Relaxed surfaces of HfGeGa (Cmcm)

Miller indices refer to the conventional cell with roughly a = 3.9 Å, b = 15.1 Å, c = 3.8 Å. A slab's termination, or an adsorbate's site, needn't be the most stable one. Unless it was free, the lattice is the bulk crystal's, which may come from another functional.

A (010) slab (4 Ga, 4 Ge and 4 Hf atoms), relaxed in r2SCAN:
12
Lattice="3.8071 0 0 0 3.7828 0 0 0 27.7332" pbc="T T F"
Ge 0 2.837 7.562
Hf 1.904 0.946 7.947
Ga 0 0.946 10.202
Ga 1.904 2.837 10.172
Hf 0 2.837 12.469
Ge 1.904 0.946 12.878
Ge 1.904 2.837 14.856
Hf 0 0.946 15.264
Ga 0 2.837 17.531
Ga 1.904 0.946 17.561
Hf 1.904 2.837 19.787
Ge 0 0.946 20.172

A (021) slab (10 Ga, 10 Ge and 10 Hf atoms), relaxed in r2SCAN:
30
Lattice="3.8071 0 0 1.9036 8.2692 0 0 0 31.0397" pbc="T T F"
Ge 3.807 5.607 7.617
Ga 3.805 1.966 8.245
Hf 1.902 7.297 8.599
Hf 1.904 4.038 8.941
Ga 1.903 0.944 9.598
Ge 3.806 6.091 10.127
Ge 3.807 3.525 10.839
Ga 3.807 0.193 11.328
Hf 1.903 5.635 11.991
Hf 1.903 2.214 12.308
Ga 3.806 7.649 13.032
Ge 3.807 4.36 13.459
Ge 3.807 1.768 14.21
Ga 1.903 6.751 14.671
Hf 1.904 3.912 15.34
Hf 1.904 0.514 15.7
Ga 3.808 5.944 16.369
Ge 3.807 2.658 16.83
Ge 3.808 0.066 17.581
Ga 1.904 5.046 18.008
Hf 1.904 2.211 18.732
Hf 3.807 7.06 19.048
Ga 3.808 4.232 19.711
Ge 3.807 0.901 20.2
Ge 1.904 6.603 20.913
Ga 1.904 3.482 21.442
Hf 1.904 0.388 22.098
Hf 3.808 5.398 22.441
Ga 3.81 2.46 22.795
Ge 1.904 7.088 23.423

A (131) slab (10 Ga, 10 Ge and 10 Hf atoms), relaxed in r2SCAN:
30
Lattice="5.3669 0 0 1.3159 8.3829 0 0 0 24.6447" pbc="T T F"
Ge 3.447 6.452 7.33
Ge 2.108 4.208 7.464
Ga 0.726 0.867 7.647
Ga 3.528 0.938 7.673
Hf 4.748 3.743 7.694
Hf 6.1 6.673 7.814
Hf 2.054 2.317 9.71
Ge 6.071 5.056 9.913
Ga 4.675 8.022 9.944
Ga 2.006 8.072 10
Ge 4.741 2.681 10.105
Hf 3.363 5.434 10.053
Hf 4.766 1.024 12.232
Ge 3.393 3.763 12.262
Ga 2.051 6.758 12.335
Ga 4.735 6.795 12.31
Ge 2.078 1.407 12.382
Hf 0.704 4.145 12.413
Ge 0.729 2.488 14.54
Ga 4.78 5.48 14.645
Hf 3.423 8.118 14.591
Ge 4.766 0.114 14.732
Ga 2.111 5.53 14.701
Hf 3.417 2.853 14.935
Hf 6.053 6.88 16.831
Hf 0.722 1.427 16.951
Ga 1.942 4.232 16.972
Ga 4.744 4.303 16.997
Ge 3.363 0.962 17.181
Ge 3.339 7.1 17.315

A (151) slab (12 Ga, 12 Ge and 12 Hf atoms), relaxed in r2SCAN:
36
Lattice="5.3669 0 0 -1.3848 9.9536 0 0 0 26.8583" pbc="T T F"
Ge 4.79 0.824 8.149
Hf 2.084 0.458 8.303
Ga 0.757 7.617 8.314
Ge 0.771 3.072 8.453
Hf 3.458 3.215 9.013
Ga -0.657 5.739 9.326
Ga 2.169 5.788 9.353
Hf 3.365 8.486 9.913
Ge 0.678 8.941 10.521
Ge 3.422 1.212 10.752
Hf 0.698 1.502 10.916
Ga 2.007 4.058 11.34
Ga 4.721 4.097 11.417
Hf 0.722 6.637 11.907
Ge 3.407 7.006 12.219
Ge -0.7 9.371 12.71
Hf 1.998 9.637 12.968
Ga 4.75 2.24 13.44
Ga 2.071 2.301 13.418
Hf 3.438 4.858 13.891
Ge 0.769 5.124 14.149
Ge 2.029 7.489 14.639
Hf -0.653 7.858 14.951
Ga 2.1 0.445 15.441
Ga 4.813 0.484 15.518
Hf 0.756 3.04 15.942
Ge 3.399 3.329 16.107
Ge -0.61 5.554 16.338
Hf 2.071 6.009 16.945
Ga 3.267 8.707 17.505
Ga 0.726 8.756 17.533
Hf 3.363 1.326 17.845
Ge 0.683 1.469 18.405
Ga -0.688 6.878 18.545
Hf 4.737 4.083 18.555
Ge 2.03 3.718 18.71
